Relaxed crystal structures

SnSi (P63mc), relaxed in r2SCAN+rVV10:
{"group": "P6_3mc", "cell": {"a": 4.227, "c": 6.969}, "sites": [["Sn", "2b", "1/3", "2/3", 0], ["Si", "2b", "1/3", "2/3", 0.3741]]}

BiSb (P63mc), relaxed in r2SCAN+rVV10:
{"group": "P6_3mc", "cell": {"a": 4.197, "c": 11.487}, "sites": [["Bi", "2b", "1/3", "2/3", 0], ["Sb", "2b", "1/3", "2/3", 0.3545]]}

BBi (P63mc), relaxed in r2SCAN+rVV10:
{"group": "P6_3mc", "cell": {"a": 3.852, "c": 6.358}, "sites": [["Bi", "2b", "1/3", "2/3", 0], ["B", "2b", "1/3", "2/3", 0.3744]]}

GeTe (P63mc), relaxed in r2SCAN+rVV10:
{"group": "P6_3mc", "cell": {"a": 5.041, "c": 6.131}, "sites": [["Ge", "2b", "1/3", "2/3", 0], ["Te", "2b", "1/3", "2/3", 0.4509]]}
